Relaxed structures: P63mc CdSe(10-10) on I4/mmm Ba2ZnN2(001)

3 cells of CdSe(10-10) on 5 of Ba2ZnN2(001), with [1-210] along [010]; the film is strained by −2.0% and −4.2% in the plane and +3.5% along its normal. The learned potential PET-MAD placed the film on the substrate, for up to three pairs of terminations. DFT then relaxed up to 6 Å on each side of the interface, with the rest of the substrate held and the rest of the film rigid, and the same atoms of each slab alone.

The interface (40 Ba, 36 Cd, 40 N, 36 Se and 20 Zn atoms), relaxed in r2SCAN+rVV10:
172
Lattice="4.1458 0 0 0 20.7289 0 0 0 60.48" pbc="T T F"
Ba 0.011 -0.002 6.866
Ba 0.011 4.144 6.866
Ba 0.011 8.29 6.866
Ba 0.011 12.436 6.866
Ba 0.011 16.581 6.866
N 2.083 2.071 7.253
N 2.083 6.216 7.253
N 2.083 10.362 7.253
N 2.083 14.508 7.253
N 2.083 18.654 7.253
Zn 2.076 2.073 9.059
Zn 2.076 6.219 9.059
Zn 2.076 10.364 9.059
Zn 2.076 14.51 9.059
Zn 2.076 18.656 9.059
N 2.069 2.079 10.876
N 2.069 6.224 10.876
N 2.069 10.37 10.876
N 2.069 14.516 10.876
N 2.069 18.662 10.876
Ba 4.143 -0.001 11.017
Ba 4.143 4.145 11.017
Ba 4.143 8.291 11.017
Ba 4.143 12.436 11.017
Ba 4.143 16.582 11.017
Ba 2.073 2.073 13.45
Ba 2.073 6.219 13.45
Ba 2.073 10.364 13.45
Ba 2.073 14.51 13.45
Ba 2.073 18.656 13.45
N 0 0 13.632
N 0 4.146 13.632
N 0 8.291 13.632
N 0 12.437 13.632
N 0 16.583 13.632
Zn 0 0 15.456
Zn 0 4.146 15.456
Zn 0 8.291 15.456
Zn 0 12.437 15.456
Zn 0 16.583 15.456
N 0 0 17.28
N 0 4.146 17.28
N 0 8.291 17.28
N 0 12.437 17.28
N 0 16.583 17.28
Ba 2.073 2.073 17.462
Ba 2.073 6.219 17.462
Ba 2.073 10.364 17.462
Ba 2.073 14.51 17.462
Ba 2.073 18.656 17.462
Ba 0 0 19.907
Ba 0 4.146 19.907
Ba 0 8.292 19.907
Ba 0 12.437 19.907
Ba 0 16.583 19.907
N 2.073 2.073 20.089
N 2.073 6.219 20.089
N 2.073 10.364 20.089
N 2.073 14.51 20.089
N 2.073 18.656 20.089
Zn 2.073 2.073 21.913
Zn 2.073 6.219 21.913
Zn 2.073 10.364 21.913
Zn 2.073 14.51 21.913
Zn 2.073 18.656 21.913
N 2.073 2.073 23.738
N 2.073 6.219 23.738
N 2.073 10.364 23.738
N 2.073 14.51 23.738
N 2.073 18.656 23.738
Ba 0 0 23.919
Ba 0 4.146 23.919
Ba 0 8.291 23.919
Ba 0 12.437 23.919
Ba 0 16.583 23.919
Ba 1.984 18.643 26.327
Ba 2.099 2.115 26.416
Ba 2.104 6.228 26.413
Ba 2.126 10.345 26.366
N 0.242 12.178 26.361
N 3.847 20.591 26.354
Ba 1.937 14.563 26.475
N 0.015 4.091 26.688
N 3.999 16.535 26.685
N 0.091 8.128 26.77
Zn 3.921 12.615 28.033
Zn 0.125 0.118 28.061
Zn 0.055 4.176 28.499
Zn 4.113 8.558 28.525
Zn 3.795 16.713 28.479
N 3.063 13.393 29.387
N 0.87 0.624 29.598
N 3.742 9.222 30.192
N 4.084 4.596 30.289
N 3.71 17.123 30.276
Ba 1.978 11.167 30.449
Ba 1.558 18.901 30.391
Ba 2.107 6.396 30.495
Ba 1.135 14.69 30.498
Ba 2.87 1.749 30.574
Cd 4.042 9.091 32.307
Cd 0.247 3.99 32.366
Cd 3.6 17.098 32.477
Se 3.871 12.742 32.699
Se 3.664 19.882 32.776
Se 3.984 6.454 33.163
Se 2.098 2.766 33.784
Se 1.93 9.776 33.902
Se 1.558 16.307 33.922
Cd 1.798 13.59 34.014
Cd 1.58 0.112 34.068
Cd 1.913 7.266 34.592
Cd 1.754 3.288 36.377
Cd 1.751 17.245 36.426
Cd 1.75 10.419 36.505
Se 1.744 19.909 36.505
Se 1.757 13.02 36.556
Se 1.755 5.919 36.734
Cd 3.827 0.047 37.852
Se 3.827 2.673 37.906
Cd 3.827 6.956 37.852
Se 3.827 9.583 37.906
Cd 3.827 13.866 37.852
Se 3.827 16.493 37.906
Cd 3.827 3.5 40.409
Se 3.828 6.125 40.355
Cd 3.827 10.41 40.409
Se 3.828 13.035 40.355
Cd 3.827 17.32 40.409
Se 3.828 19.945 40.355
Cd 1.755 0.047 41.731
Cd 1.755 6.956 41.731
Cd 1.755 13.866 41.731
Se 1.754 2.673 41.785
Se 1.754 9.583 41.785
Se 1.754 16.493 41.785
Se 1.755 6.125 44.234
Se 1.755 13.035 44.234
Se 1.755 19.945 44.234
Cd 1.754 3.5 44.288
Cd 1.754 10.41 44.288
Cd 1.754 17.32 44.288
Cd 3.827 0.047 45.609
Cd 3.827 6.956 45.609
Cd 3.827 13.866 45.609
Se 3.827 2.673 45.664
Se 3.827 9.583 45.664
Se 3.827 16.493 45.664
Se 3.828 6.125 48.113
Se 3.828 13.035 48.113
Se 3.828 19.945 48.113
Cd 3.827 3.5 48.167
Cd 3.827 10.41 48.167
Cd 3.827 17.32 48.167
Cd 1.756 0.116 49.416
Cd 1.756 7.026 49.416
Cd 1.756 13.936 49.416
Se 1.754 2.733 49.593
Se 1.754 9.643 49.593
Se 1.754 16.552 49.593
Se 1.757 6.169 51.916
Se 1.757 13.078 51.916
Se 1.757 19.988 51.916
Cd 1.759 3.495 52.169
Cd 1.759 10.405 52.169
Cd 1.759 17.314 52.169
Cd 3.829 0.582 52.701
Cd 3.829 7.492 52.701
Cd 3.829 14.401 52.701
Se 3.831 2.904 53.645
Se 3.831 9.813 53.645
Se 3.831 16.723 53.645

The strained slab of P63mc CdSe(10-10) alone (36 Cd and 36 Se atoms), relaxed in r2SCAN+rVV10:
72
Lattice="4.1458 0 0 0 20.7289 0 0 0 34.56" pbc="T T F"
Se 3.808 6.336 6.645
Se 3.808 13.246 6.646
Se 3.808 20.156 6.645
Cd 3.806 4.014 7.59
Cd 3.806 10.925 7.591
Cd 3.806 17.834 7.591
Cd 1.736 0.021 8.118
Cd 1.736 6.929 8.118
Cd 1.736 13.84 8.118
Se 1.733 2.692 8.377
Se 1.733 9.601 8.378
Se 1.733 16.512 8.378
Se 1.731 6.166 10.695
Se 1.731 13.076 10.695
Se 1.731 19.986 10.695
Cd 1.732 3.551 10.875
Cd 1.732 10.461 10.875
Cd 1.732 17.371 10.875
Cd 3.805 0.022 12.122
Cd 3.805 6.932 12.122
Cd 3.805 13.841 12.122
Se 3.804 2.649 12.177
Se 3.804 9.558 12.177
Se 3.804 16.468 12.177
Se 3.805 6.101 14.626
Se 3.805 13.011 14.626
Se 3.805 19.92 14.626
Cd 3.804 3.476 14.68
Cd 3.804 10.385 14.68
Cd 3.804 17.295 14.68
Cd 1.732 0.022 16.001
Cd 1.732 6.932 16.001
Cd 1.732 13.841 16.001
Se 1.732 2.649 16.055
Se 1.732 9.558 16.055
Se 1.732 16.468 16.055
Se 1.732 6.101 18.505
Se 1.732 13.011 18.505
Se 1.732 19.92 18.505
Cd 1.732 3.476 18.559
Cd 1.732 10.385 18.559
Cd 1.732 17.295 18.559
Cd 3.805 0.022 19.88
Se 3.804 2.649 19.934
Cd 3.805 6.932 19.88
Se 3.804 9.558 19.934
Cd 3.805 13.841 19.88
Se 3.804 16.468 19.934
Cd 3.804 3.476 22.438
Se 3.805 6.101 22.383
Cd 3.804 10.385 22.438
Se 3.805 13.011 22.383
Cd 3.804 17.295 22.438
Se 3.805 19.92 22.383
Cd 1.733 0.092 23.687
Cd 1.733 7.001 23.687
Cd 1.733 13.911 23.687
Se 1.731 2.708 23.863
Se 1.731 9.618 23.863
Se 1.731 16.528 23.863
Se 1.734 6.144 26.187
Se 1.734 13.054 26.187
Se 1.734 19.963 26.187
Cd 1.736 3.47 26.44
Cd 1.736 10.38 26.44
Cd 1.736 17.29 26.44
Cd 3.806 0.557 26.972
Cd 3.806 7.467 26.972
Cd 3.806 14.377 26.972
Se 3.808 2.879 27.915
Se 3.808 9.789 27.915
Se 3.808 16.698 27.915
